Relaxed structures from a DFT study of the Si vacancy at the Si core of the basal 30° Shockley partial in SiC (P63mc)

They can include metastable forms and reference structures, such as a clean host or a free molecule. Learned potentials proposed many of the starting structures, and made any amorphous part.

The defect in the perfect supercell (C448Si447, charge -1, net moment 3 μB), relaxed in r2SCAN:
895
Lattice="18.6574 -20.1532 -1.5388 18.6574 20.1532 1.5388 0 0 12.3107" pbc="T T T"
Si 17.773 -17.642 0
C 17.768 -15.741 0
Si 15.993 -15.119 0
Si 21.322 -15.12 0
C 15.992 -13.227 0
C 21.323 -13.228 0
Si 14.216 -12.597 0
Si 19.546 -12.599 0
Si 24.877 -12.597 0
C 14.215 -10.702 0
C 19.546 -10.702 0
C 24.877 -10.701 0
Si 10.661 -10.078 0
Si 15.992 -10.079 0
Si 21.323 -10.079 0
Si 26.654 -10.078 0
C 10.662 -8.189 0
C 15.992 -8.189 0
C 21.323 -8.19 0
C 26.653 -8.189 0
Si 7.106 -7.556 0
Si 12.438 -7.558 0
Si 17.769 -7.559 0
Si 23.1 -7.559 0
Si 28.431 -7.558 0
C 7.109 -5.663 -0.001
C 12.439 -5.664 0
C 17.769 -5.664 0
C 23.099 -5.664 0
C 28.429 -5.664 0
Si 5.327 -5.035 0.003
Si 10.661 -5.04 0
Si 15.992 -5.04 0
Si 21.323 -5.04 0
Si 26.654 -5.04 0
Si 31.987 -5.038 0
C 10.663 -3.151 0
C 15.993 -3.151 0
C 21.322 -3.152 0
C 26.651 -3.151 0
C 5.34 -3.148 -0.009
C 31.979 -3.15 0
Si 3.54 -2.515 0.002
Si 8.884 -2.52 0
Si 14.215 -2.52 0
Si 19.546 -2.521 0
Si 24.876 -2.52 0
Si 30.207 -2.52 0
C 3.56 -0.622 -0.005
C 8.886 -0.625 0
C 14.216 -0.626 0
C 19.546 -0.626 0
C 24.875 -0.626 0
C 30.205 -0.625 0
C 35.531 -0.623 -0.001
Si 5.329 -0.004 -0.001
Si 10.661 -0.002 0
Si 15.992 -0.002 0
Si 21.323 -0.002 0
Si 26.653 -0.002 0
Si 31.985 -0.002 0
C 18.582 16.954 1.411
C 18.652 -18.262 1.547
Si 20.432 -17.642 1.536
C 15.103 -15.739 1.539
C 20.434 -15.741 1.539
Si 18.657 -15.12 1.539
C 13.326 -13.227 1.539
C 18.657 -13.228 1.539
C 23.989 -13.226 1.539
Si 16.881 -12.598 1.539
Si 22.211 -12.598 1.539
C 11.55 -10.702 1.539
C 16.88 -10.702 1.539
C 22.211 -10.702 1.539
Si 13.326 -10.078 1.539
Si 18.658 -10.079 1.539
Si 23.988 -10.079 1.539
C 7.996 -8.19 1.539
C 13.327 -8.189 1.539
C 18.657 -8.189 1.539
C 23.988 -8.189 1.539
C 29.318 -8.189 1.539
Si 9.772 -7.558 1.539
Si 15.103 -7.559 1.539
Si 20.434 -7.559 1.539
Si 25.765 -7.559 1.539
C 9.774 -5.663 1.539
C 15.104 -5.664 1.539
C 20.434 -5.664 1.539
C 25.764 -5.664 1.539
C 31.095 -5.663 1.539
Si 7.994 -5.039 1.539
Si 13.327 -5.04 1.539
Si 18.657 -5.04 1.539
Si 23.988 -5.04 1.539
Si 29.32 -5.039 1.539
C 7.998 -3.15 1.539
C 13.328 -3.151 1.539
C 18.658 -3.152 1.539
C 23.987 -3.151 1.539
C 29.316 -3.151 1.539
Si 6.213 -2.522 1.539
Si 11.55 -2.52 1.539
Si 16.881 -2.521 1.539
Si 22.211 -2.52 1.539
Si 27.541 -2.52 1.539
Si 32.874 -2.52 1.539
C 6.221 -0.624 1.539
C 11.551 -0.625 1.539
C 16.881 -0.626 1.539
C 22.21 -0.626 1.539
C 27.54 -0.625 1.539
C 32.87 -0.624 1.539
C 0.889 -0.472 1.539
Si 2.663 -0.023 1.539
Si 7.994 -0.003 1.539
Si 13.326 -0.002 1.539
Si 18.657 -0.002 1.539
Si 23.988 -0.002 1.539
Si 29.319 -0.002 1.539
Si 34.653 -0.002 1.539
C 2.675 1.891 1.539
C 7.998 1.888 1.539
C 13.328 1.887 1.539
C 18.658 1.886 1.539
C 23.987 1.887 1.539
C 29.317 1.888 1.539
C 34.648 1.889 1.539
Si 4.443 2.518 1.539
Si 9.773 2.518 1.539
Si 15.104 2.518 1.539
Si 20.434 2.518 1.539
Si 25.765 2.518 1.539
Si 31.097 2.517 1.539
C 4.446 4.416 1.539
C 9.774 4.413 1.539
C 15.104 4.412 1.539
C 20.434 4.412 1.539
C 25.764 4.413 1.539
C 31.095 4.414 1.539
Si 7.996 5.036 1.539
Si 13.327 5.037 1.539
Si 18.658 5.037 1.539
Si 23.988 5.037 1.539
Si 29.319 5.037 1.539
C 7.997 6.926 1.539
C 13.327 6.925 1.539
C 18.657 6.924 1.539
C 23.988 6.925 1.539
C 29.318 6.926 1.539
Si 11.55 7.557 1.539
Si 16.881 7.557 1.539
Si 22.211 7.557 1.539
Si 27.541 7.557 1.539
C 16.88 9.45 1.539
C 22.211 9.45 1.539
C 11.55 9.451 1.539
C 27.542 9.451 1.539
Si 13.328 10.076 1.539
Si 18.658 10.077 1.539
Si 23.987 10.076 1.538
C 13.327 11.964 1.539
C 18.657 11.96 1.539
C 23.989 11.961 1.538
Si 15.106 12.598 1.539
Si 20.434 12.599 1.54
C 15.103 14.49 1.539
C 20.434 14.486 1.539
Si 18.663 15.126 1.549
Si 18.659 20.13 1.541
Si 16.889 17.638 1.551
Si 17.769 -17.635 3.078
C 17.767 -15.737 3.08
Si 15.992 -15.117 3.078
Si 21.322 -15.119 3.077
C 15.991 -13.226 3.078
C 21.323 -13.227 3.078
Si 14.215 -12.597 3.078
Si 19.546 -12.598 3.077
Si 24.877 -12.597 3.078
C 14.215 -10.701 3.078
C 19.546 -10.702 3.078
C 24.877 -10.701 3.078
Si 10.661 -10.078 3.078
Si 15.992 -10.079 3.078
Si 21.323 -10.079 3.078
Si 26.654 -10.078 3.078
C 10.662 -8.189 3.078
C 15.992 -8.189 3.078
C 21.323 -8.189 3.078
C 26.653 -8.189 3.078
Si 7.106 -7.556 3.078
Si 12.438 -7.558 3.078
Si 17.769 -7.559 3.078
Si 23.1 -7.559 3.078
Si 28.431 -7.558 3.078
C 7.109 -5.663 3.078
C 12.439 -5.664 3.078
C 17.769 -5.664 3.078
C 23.099 -5.664 3.078
C 28.429 -5.664 3.078
Si 5.327 -5.035 3.075
Si 10.661 -5.04 3.078
Si 15.992 -5.04 3.078
Si 21.323 -5.04 3.078
Si 26.654 -5.04 3.078
Si 31.987 -5.038 3.078
C 10.663 -3.151 3.078
C 15.993 -3.151 3.078
C 21.322 -3.152 3.078
C 26.651 -3.151 3.078
C 5.34 -3.148 3.086
C 31.979 -3.15 3.078
Si 3.54 -2.515 3.076
Si 8.884 -2.52 3.078
Si 14.215 -2.52 3.078
Si 19.546 -2.521 3.078
Si 24.876 -2.52 3.078
Si 30.207 -2.52 3.078
C 3.56 -0.622 3.082
C 8.886 -0.625 3.078
C 14.216 -0.626 3.078
C 19.546 -0.626 3.078
C 24.875 -0.626 3.078
C 30.205 -0.625 3.078
C 35.531 -0.623 3.079
Si 5.329 -0.004 3.079
Si 10.661 -0.002 3.078
Si 15.992 -0.002 3.078
Si 21.323 -0.002 3.078
Si 26.653 -0.002 3.078
Si 31.985 -0.002 3.078
C 5.334 1.889 3.078
C 10.663 1.887 3.078
C 15.993 1.886 3.078
C 21.323 1.886 3.078
C 26.652 1.887 3.078
C 31.983 1.888 3.078
Si 7.107 2.517 3.078
Si 12.438 2.518 3.078
Si 17.769 2.518 3.078
Si 23.1 2.518 3.078
Si 28.43 2.518 3.078
Si 33.763 2.517 3.078
C 7.109 4.414 3.078
C 12.439 4.413 3.078
C 17.769 4.412 3.078
C 23.099 4.412 3.078
C 28.43 4.413 3.078
Si 5.331 5.036 3.078
Si 10.662 5.037 3.078
Si 15.992 5.037 3.078
Si 21.323 5.037 3.078
Si 26.653 5.037 3.078
Si 31.985 5.036 3.078
C 10.662 6.926 3.078
C 15.992 6.924 3.078
C 21.323 6.924 3.078
C 26.653 6.925 3.078
Si 8.885 7.556 3.078
Si 14.216 7.557 3.078
Si 19.546 7.557 3.078
Si 24.876 7.557 3.078
Si 30.207 7.556 3.078
C 19.546 9.449 3.078
C 8.885 9.451 3.078
C 14.215 9.45 3.078
C 24.877 9.45 3.078
Si 10.662 10.076 3.078
Si 15.993 10.077 3.078
Si 21.322 10.077 3.078
Si 26.652 10.076 3.078
C 15.992 11.962 3.078
C 21.323 11.961 3.078
Si 12.44 12.596 3.078
Si 17.77 12.598 3.078
Si 23.1 12.595 3.078
C 17.768 14.485 3.078
C 23.104 14.479 3.078
Si 15.998 15.119 3.078
Si 21.311 15.126 3.078
C 15.984 17.004 3.078
C 21.476 16.953 3.078
C 18.656 -18.264 4.618
Si 20.433 -17.637 4.616
C 15.102 -15.739 4.617
C 20.434 -15.739 4.617
Si 18.657 -15.117 4.617
C 13.326 -13.227 4.617
C 18.657 -13.226 4.617
C 23.989 -13.227 4.617
Si 16.881 -12.597 4.617
Si 22.211 -12.598 4.616
C 11.55 -10.702 4.617
C 16.88 -10.701 4.617
C 22.211 -10.702 4.616
Si 13.326 -10.078 4.617
Si 18.658 -10.079 4.617
Si 23.988 -10.079 4.617
C 7.996 -8.189 4.617
C 13.327 -8.189 4.617
C 18.657 -8.189 4.617
C 23.988 -8.189 4.617
C 29.318 -8.189 4.617
Si 9.772 -7.558 4.617
Si 15.103 -7.559 4.617
Si 20.434 -7.559 4.617
Si 25.765 -7.559 4.617
C 9.774 -5.664 4.617
C 15.104 -5.664 4.617
C 20.434 -5.664 4.617
C 25.764 -5.664 4.617
C 31.094 -5.663 4.617
Si 7.995 -5.038 4.616
Si 13.327 -5.04 4.617
Si 18.657 -5.04 4.617
Si 23.988 -5.04 4.616
Si 29.32 -5.039 4.617
C 8.002 -3.15 4.619
C 13.328 -3.151 4.617
C 18.658 -3.152 4.617
C 23.987 -3.151 4.616
C 29.316 -3.151 4.617
Si 6.222 -2.52 4.618
Si 11.55 -2.52 4.617
Si 16.881 -2.52 4.617
Si 22.211 -2.52 4.616
Si 27.541 -2.52 4.617
Si 32.87 -2.52 4.618
C 0.891 -0.622 4.622
C 6.223 -0.624 4.618
C 11.551 -0.625 4.617
C 16.881 -0.626 4.617
C 22.21 -0.626 4.616
C 27.54 -0.625 4.617
C 32.868 -0.624 4.618
Si 2.664 -0.002 4.614
Si 7.996 -0.002 4.617
Si 13.327 -0.002 4.617
Si 18.657 -0.002 4.617
Si 23.988 -0.002 4.616
Si 29.319 -0.002 4.617
Si 34.65 -0.004 4.615
C 2.666 1.889 4.617
C 7.998 1.888 4.617
C 13.328 1.887 4.617
C 18.658 1.886 4.617
C 23.987 1.887 4.617
C 29.317 1.888 4.617
C 34.647 1.889 4.618
Si 4.441 2.517 4.615
Si 9.773 2.518 4.617
Si 15.104 2.518 4.617
Si 20.434 2.518 4.617
Si 25.765 2.518 4.617
Si 31.096 2.517 4.617
C 4.443 4.414 4.616
C 9.774 4.413 4.617
C 15.104 4.412 4.617
C 20.434 4.412 4.617
C 25.764 4.413 4.617
C 31.095 4.414 4.617
Si 7.996 5.036 4.617
Si 13.327 5.037 4.617
Si 18.658 5.037 4.617
Si 23.988 5.037 4.617
Si 29.319 5.037 4.617
C 7.997 6.926 4.617
C 13.327 6.925 4.617
C 18.657 6.924 4.617
C 23.988 6.925 4.617
C 29.318 6.926 4.617
Si 11.55 7.557 4.617
Si 16.881 7.557 4.617
Si 22.211 7.557 4.617
Si 27.541 7.557 4.617
C 16.88 9.45 4.617
C 22.211 9.45 4.617
C 11.55 9.451 4.617
C 27.542 9.451 4.617
Si 13.328 10.076 4.617
Si 18.658 10.077 4.616
Si 23.987 10.076 4.617
C 13.327 11.964 4.617
C 18.657 11.96 4.617
C 23.989 11.961 4.618
Si 15.106 12.598 4.616
Si 20.434 12.599 4.616
C 15.103 14.49 4.616
C 20.434 14.486 4.617
Si 18.663 15.126 4.606
Si 16.889 17.638 4.605
Si 18.659 20.13 4.614
C 18.582 16.954 4.745
Si 19.552 17.638 6.139
Si 17.769 -17.636 6.155
C 17.768 -15.739 6.155
Si 15.992 -15.117 6.155
Si 21.322 -15.118 6.155
C 15.992 -13.227 6.155
C 21.323 -13.227 6.155
Si 14.215 -12.597 6.155
Si 19.546 -12.597 6.155
Si 24.876 -12.597 6.155
C 14.215 -10.701 6.155
C 19.546 -10.701 6.155
C 24.877 -10.702 6.155
Si 10.661 -10.078 6.155
Si 15.992 -10.079 6.155
Si 21.323 -10.079 6.155
Si 26.654 -10.078 6.155
C 10.662 -8.189 6.155
C 15.992 -8.189 6.155
C 21.323 -8.189 6.155
C 26.653 -8.189 6.155
Si 7.106 -7.557 6.155
Si 12.438 -7.558 6.155
Si 17.769 -7.559 6.155
Si 23.1 -7.559 6.155
Si 28.431 -7.558 6.155
C 7.108 -5.663 6.155
C 12.439 -5.664 6.156
C 17.769 -5.664 6.155
C 23.099 -5.664 6.155
C 28.429 -5.664 6.155
Si 5.329 -5.037 6.154
Si 10.661 -5.04 6.155
Si 15.992 -5.04 6.155
Si 21.323 -5.04 6.155
Si 26.654 -5.04 6.155
Si 31.985 -5.039 6.156
C 10.665 -3.151 6.156
C 15.993 -3.151 6.155
C 21.322 -3.152 6.155
C 26.651 -3.151 6.155
C 31.978 -3.151 6.157
C 5.334 -3.149 6.157
Si 3.553 -2.52 6.154
Si 8.886 -2.52 6.156
Si 14.216 -2.52 6.155
Si 19.546 -2.521 6.155
Si 24.876 -2.52 6.155
Si 30.206 -2.52 6.156
C 3.556 -0.623 6.156
C 8.888 -0.625 6.156
C 14.216 -0.626 6.155
C 19.546 -0.626 6.155
C 24.875 -0.626 6.155
C 30.204 -0.625 6.156
C 35.537 -0.624 6.155
Si 0.003 -0.004 6.154
Si 5.33 -0.002 6.155
Si 10.662 -0.002 6.156
Si 15.992 -0.002 6.155
Si 21.323 -0.002 6.155
Si 26.653 -0.002 6.155
Si 31.984 -0.002 6.156
C 5.332 1.889 6.155
C 10.663 1.887 6.156
C 15.993 1.886 6.155
C 21.323 1.886 6.155
C 26.652 1.887 6.155
C 31.982 1.888 6.156
Si 7.107 2.518 6.155
Si 12.439 2.518 6.155
Si 17.769 2.518 6.155
Si 23.1 2.518 6.155
Si 28.43 2.518 6.155
Si 33.761 2.517 6.155
C 7.108 4.414 6.155
C 12.439 4.413 6.155
C 17.769 4.412 6.155
C 23.099 4.412 6.155
C 28.429 4.413 6.155
Si 5.33 5.036 6.155
Si 10.662 5.037 6.155
Si 15.992 5.037 6.155
Si 21.323 5.037 6.155
Si 26.653 5.037 6.155
Si 31.984 5.036 6.156
C 10.662 6.926 6.155
C 15.992 6.924 6.155
C 21.323 6.924 6.155
C 26.653 6.925 6.155
Si 8.885 7.556 6.155
Si 14.215 7.557 6.155
Si 19.546 7.557 6.155
Si 24.876 7.557 6.155
Si 30.207 7.557 6.155
C 14.215 9.45 6.155
C 19.546 9.449 6.155
C 8.885 9.451 6.155
C 24.877 9.45 6.156
Si 10.662 10.076 6.155
Si 15.992 10.076 6.155
Si 21.322 10.077 6.155
Si 26.652 10.076 6.155
C 15.991 11.961 6.155
C 21.323 11.962 6.155
Si 12.44 12.596 6.155
Si 17.769 12.595 6.156
Si 23.098 12.598 6.154
C 17.767 14.479 6.158
C 23.1 14.49 6.155
Si 15.997 15.118 6.154
Si 21.319 15.12 6.151
C 15.979 17.005 6.158
C 21.327 17.004 6.16
C 18.656 -18.264 7.693
Si 20.433 -17.637 7.695
C 15.102 -15.739 7.694
C 20.434 -15.739 7.694
Si 18.657 -15.117 7.694
C 13.326 -13.227 7.694
C 18.657 -13.226 7.694
C 23.989 -13.227 7.694
Si 16.881 -12.597 7.694
Si 22.211 -12.598 7.694
C 11.55 -10.702 7.694
C 16.88 -10.701 7.694
C 22.211 -10.702 7.694
Si 13.326 -10.078 7.694
Si 18.658 -10.079 7.694
Si 23.988 -10.079 7.694
C 7.996 -8.189 7.694
C 13.327 -8.189 7.694
C 18.657 -8.189 7.694
C 23.988 -8.189 7.694
C 29.318 -8.189 7.694
Si 9.772 -7.558 7.694
Si 15.104 -7.559 7.694
Si 20.434 -7.559 7.694
Si 25.765 -7.559 7.694
C 9.774 -5.663 7.694
C 15.104 -5.664 7.694
C 20.434 -5.664 7.694
C 25.764 -5.664 7.694
C 31.094 -5.664 7.694
Si 7.995 -5.039 7.694
Si 13.327 -5.04 7.694
Si 18.657 -5.04 7.694
Si 23.988 -5.04 7.694
Si 29.319 -5.039 7.694
C 7.999 -3.15 7.694
C 13.329 -3.151 7.694
C 18.658 -3.152 7.694
C 23.987 -3.151 7.694
C 29.314 -3.151 7.694
Si 6.219 -2.52 7.694
Si 11.552 -2.52 7.694
Si 16.881 -2.52 7.694
Si 22.211 -2.52 7.694
Si 27.54 -2.52 7.694
Si 32.874 -2.521 7.694
C 0.89 -0.623 7.694
C 6.222 -0.624 7.694
C 11.552 -0.625 7.694
C 16.881 -0.626 7.694
C 22.21 -0.626 7.694
C 27.539 -0.625 7.694
C 32.871 -0.625 7.694
Si 2.666 -0.003 7.694
Si 7.996 -0.002 7.694
Si 13.327 -0.002 7.694
Si 18.657 -0.002 7.694
Si 23.988 -0.002 7.694
Si 29.318 -0.002 7.694
Si 34.652 -0.004 7.694
C 2.666 1.889 7.694
C 7.998 1.888 7.694
C 13.328 1.887 7.694
C 18.658 1.886 7.694
C 23.987 1.887 7.694
C 29.317 1.888 7.694
C 34.648 1.888 7.694
Si 4.441 2.517 7.694
Si 9.773 2.518 7.694
Si 15.104 2.518 7.694
Si 20.434 2.518 7.694
Si 25.765 2.518 7.694
Si 31.095 2.518 7.694
C 4.443 4.414 7.694
C 9.774 4.413 7.694
C 15.104 4.412 7.694
C 20.434 4.412 7.694
C 25.764 4.413 7.694
C 31.094 4.414 7.694
Si 7.996 5.036 7.694
Si 13.327 5.037 7.694
Si 18.658 5.037 7.694
Si 23.988 5.037 7.694
Si 29.319 5.037 7.694
C 7.997 6.926 7.694
C 13.327 6.925 7.694
C 18.657 6.924 7.694
C 23.988 6.925 7.694
C 29.318 6.926 7.694
Si 11.55 7.557 7.694
Si 16.881 7.557 7.694
Si 22.211 7.558 7.694
Si 27.541 7.557 7.694
C 16.881 9.45 7.694
C 11.55 9.451 7.694
C 22.211 9.45 7.694
C 27.542 9.451 7.694
Si 13.328 10.076 7.694
Si 18.658 10.076 7.695
Si 23.987 10.077 7.694
C 13.326 11.963 7.694
C 18.658 11.96 7.695
C 23.988 11.964 7.694
Si 15.105 12.597 7.694
Si 20.434 12.598 7.693
C 15.102 14.49 7.694
C 20.435 14.49 7.694
Si 18.656 15.119 7.69
C 18.661 17.006 7.7
Si 16.884 17.631 7.69
Si 17.769 -17.635 9.232
C 17.767 -15.737 9.231
Si 15.992 -15.117 9.233
Si 21.322 -15.119 9.234
C 15.991 -13.226 9.233
C 21.323 -13.227 9.233
Si 14.215 -12.597 9.233
Si 19.546 -12.598 9.233
Si 24.877 -12.597 9.233
C 14.215 -10.701 9.233
C 19.546 -10.702 9.233
C 24.877 -10.701 9.233
Si 10.661 -10.078 9.233
Si 15.992 -10.079 9.233
Si 21.323 -10.079 9.233
Si 26.654 -10.078 9.233
C 10.662 -8.189 9.233
C 15.992 -8.189 9.233
C 21.323 -8.189 9.233
C 26.653 -8.189 9.233
Si 7.106 -7.557 9.233
Si 12.438 -7.558 9.233
Si 17.769 -7.559 9.233
Si 23.1 -7.559 9.233
Si 28.431 -7.558 9.233
C 7.108 -5.663 9.233
C 12.439 -5.664 9.233
C 17.769 -5.664 9.233
C 23.099 -5.664 9.233
C 28.429 -5.664 9.233
Si 5.329 -5.037 9.234
Si 10.661 -5.04 9.233
Si 15.992 -5.04 9.233
Si 21.323 -5.04 9.233
Si 26.654 -5.04 9.233
Si 31.985 -5.039 9.233
C 10.665 -3.151 9.232
C 15.993 -3.151 9.233
C 21.322 -3.152 9.233
C 26.651 -3.151 9.233
C 31.978 -3.151 9.231
C 5.334 -3.149 9.232
Si 3.553 -2.52 9.234
Si 8.886 -2.52 9.232
Si 14.216 -2.52 9.233
Si 19.546 -2.521 9.233
Si 24.876 -2.52 9.233
Si 30.206 -2.52 9.232
C 3.556 -0.623 9.233
C 8.888 -0.625 9.233
C 14.216 -0.626 9.233
C 19.546 -0.626 9.233
C 24.875 -0.626 9.233
C 30.204 -0.625 9.233
C 35.537 -0.624 9.233
Si 0.003 -0.004 9.235
Si 5.33 -0.002 9.233
Si 10.662 -0.002 9.233
Si 15.992 -0.002 9.233
Si 21.323 -0.002 9.233
Si 26.653 -0.002 9.233
Si 31.984 -0.002 9.233
C 5.332 1.889 9.233
C 10.663 1.887 9.233
C 15.993 1.886 9.233
C 21.323 1.886 9.233
C 26.652 1.887 9.233
C 31.982 1.888 9.232
Si 7.107 2.518 9.233
Si 12.438 2.518 9.233
Si 17.769 2.518 9.233
Si 23.1 2.518 9.233
Si 28.43 2.518 9.233
Si 33.761 2.517 9.233
C 7.108 4.414 9.233
C 12.439 4.413 9.233
C 17.769 4.412 9.233
C 23.099 4.412 9.233
C 28.429 4.413 9.233
Si 5.33 5.036 9.233
Si 10.662 5.037 9.233
Si 15.992 5.037 9.233
Si 21.323 5.037 9.233
Si 26.653 5.037 9.233
Si 31.984 5.036 9.233
C 10.662 6.926 9.233
C 15.992 6.924 9.233
C 21.323 6.924 9.233
C 26.653 6.925 9.233
Si 8.885 7.556 9.233
Si 14.216 7.557 9.233
Si 19.546 7.557 9.233
Si 24.876 7.557 9.233
Si 30.207 7.557 9.233
C 19.547 9.449 9.233
C 8.885 9.451 9.233
C 14.215 9.451 9.233
C 24.877 9.451 9.233
Si 10.662 10.076 9.233
Si 15.993 10.077 9.233
Si 21.323 10.077 9.233
Si 26.653 10.076 9.233
C 15.992 11.963 9.233
C 21.323 11.964 9.233
Si 12.439 12.596 9.233
Si 17.771 12.598 9.233
Si 23.099 12.598 9.233
C 17.77 14.49 9.233
C 23.1 14.491 9.233
Si 15.994 15.115 9.233
Si 21.32 15.117 9.233
C 15.991 17.003 9.233
C 21.326 17.004 9.233
Si 19.546 17.634 9.233
C 18.652 -18.262 10.764
Si 20.432 -17.642 10.775
C 15.103 -15.739 10.772
C 20.434 -15.741 10.772
Si 18.657 -15.12 10.772
C 13.326 -13.227 10.772
C 18.657 -13.228 10.772
C 23.989 -13.226 10.772
Si 16.881 -12.598 10.772
Si 22.211 -12.598 10.772
C 11.55 -10.702 10.772
C 16.88 -10.702 10.772
C 22.211 -10.702 10.772
Si 13.326 -10.078 10.772
Si 18.658 -10.079 10.772
Si 23.988 -10.079 10.772
C 7.996 -8.189 10.772
C 13.327 -8.189 10.772
C 18.657 -8.189 10.772
C 23.988 -8.189 10.772
C 29.318 -8.189 10.772
Si 9.772 -7.558 10.772
Si 15.103 -7.559 10.772
Si 20.434 -7.559 10.772
Si 25.765 -7.559 10.772
C 9.774 -5.664 10.772
C 15.104 -5.664 10.772
C 20.434 -5.664 10.772
C 25.764 -5.664 10.772
C 31.094 -5.663 10.772
Si 7.995 -5.038 10.772
Si 13.327 -5.04 10.772
Si 18.657 -5.04 10.772
Si 23.988 -5.04 10.772
Si 29.32 -5.039 10.772
C 8.002 -3.15 10.769
C 13.328 -3.151 10.772
C 18.658 -3.152 10.772
C 23.987 -3.151 10.772
C 29.316 -3.151 10.772
Si 6.222 -2.52 10.77
Si 11.55 -2.52 10.772
Si 16.881 -2.52 10.772
Si 22.211 -2.52 10.772
Si 27.541 -2.52 10.772
Si 32.87 -2.52 10.77
C 0.891 -0.622 10.767
C 6.223 -0.624 10.77
C 11.551 -0.625 10.772
C 16.881 -0.626 10.772
C 22.21 -0.626 10.772
C 27.54 -0.625 10.772
C 32.868 -0.624 10.771
Si 2.664 -0.002 10.775
Si 7.996 -0.002 10.771
Si 13.327 -0.002 10.772
Si 18.657 -0.002 10.772
Si 23.988 -0.002 10.772
Si 29.319 -0.002 10.772
Si 34.65 -0.004 10.774
C 2.666 1.889 10.771
C 7.998 1.888 10.771
C 13.328 1.887 10.772
C 18.658 1.886 10.772
C 23.987 1.887 10.772
C 29.317 1.888 10.772
C 34.647 1.889 10.77
Si 4.441 2.517 10.773
Si 9.773 2.518 10.772
Si 15.104 2.518 10.772
Si 20.434 2.518 10.772
Si 25.765 2.518 10.772
Si 31.096 2.518 10.772
C 4.443 4.414 10.772
C 9.774 4.413 10.772
C 15.104 4.412 10.772
C 20.434 4.412 10.772
C 25.764 4.413 10.772
C 31.095 4.414 10.772
Si 7.996 5.036 10.772
Si 13.327 5.037 10.772
Si 18.658 5.037 10.772
Si 23.988 5.037 10.772
Si 29.319 5.037 10.772
C 7.997 6.926 10.772
C 13.327 6.925 10.772
C 18.657 6.924 10.772
C 23.988 6.925 10.772
C 29.318 6.926 10.772
Si 11.55 7.557 10.772
Si 16.881 7.557 10.772
Si 22.211 7.558 10.772
Si 27.541 7.557 10.772
C 16.881 9.45 10.772
C 11.55 9.451 10.772
C 22.211 9.45 10.772
C 27.542 9.451 10.772
Si 13.328 10.076 10.772
Si 18.658 10.076 10.771
Si 23.987 10.077 10.772
C 13.326 11.963 10.772
C 18.658 11.96 10.771
C 23.988 11.964 10.772
Si 15.105 12.597 10.772
Si 20.434 12.598 10.773
C 15.102 14.49 10.772
C 20.435 14.491 10.773
Si 18.656 15.119 10.776
C 18.661 17.006 10.766
Si 16.884 17.631 10.776
C 5.334 1.889 12.31
C 10.663 1.887 12.311
C 15.993 1.886 12.311
C 21.323 1.886 12.311
C 26.652 1.887 12.311
C 31.983 1.888 12.311
Si 7.107 2.517 12.31
Si 12.438 2.518 12.311
Si 17.769 2.518 12.311
Si 23.1 2.518 12.311
Si 28.43 2.518 12.311
Si 33.763 2.517 12.311
C 7.109 4.414 12.311
C 12.439 4.413 12.311
C 17.769 4.412 12.311
C 23.099 4.412 12.311
C 28.43 4.413 12.311
Si 5.331 5.036 12.311
Si 10.662 5.037 12.311
Si 15.992 5.037 12.311
Si 21.323 5.037 12.311
Si 26.653 5.037 12.311
Si 31.985 5.036 12.311
C 10.662 6.926 12.311
C 15.992 6.924 12.311
C 21.323 6.924 12.31
C 26.653 6.925 12.311
Si 8.885 7.556 12.311
Si 14.215 7.557 12.311
Si 19.546 7.557 12.311
Si 24.876 7.557 12.31
Si 30.207 7.557 12.311
C 14.215 9.45 12.311
C 19.546 9.449 12.311
C 8.885 9.451 12.311
C 24.877 9.45 12.31
Si 10.662 10.076 12.311
Si 15.992 10.076 12.311
Si 21.322 10.077 12.311
Si 26.653 10.076 12.311
C 15.991 11.961 12.311
C 21.323 11.962 12.311
Si 12.44 12.596 12.311
Si 17.769 12.595 12.31
Si 23.098 12.598 12.312
C 17.767 14.479 12.308
C 23.1 14.49 12.311
Si 15.997 15.118 12.312
Si 21.319 15.12 12.315
C 15.979 17.005 12.309
C 21.327 17.004 12.306
Si 19.552 17.638 12.327
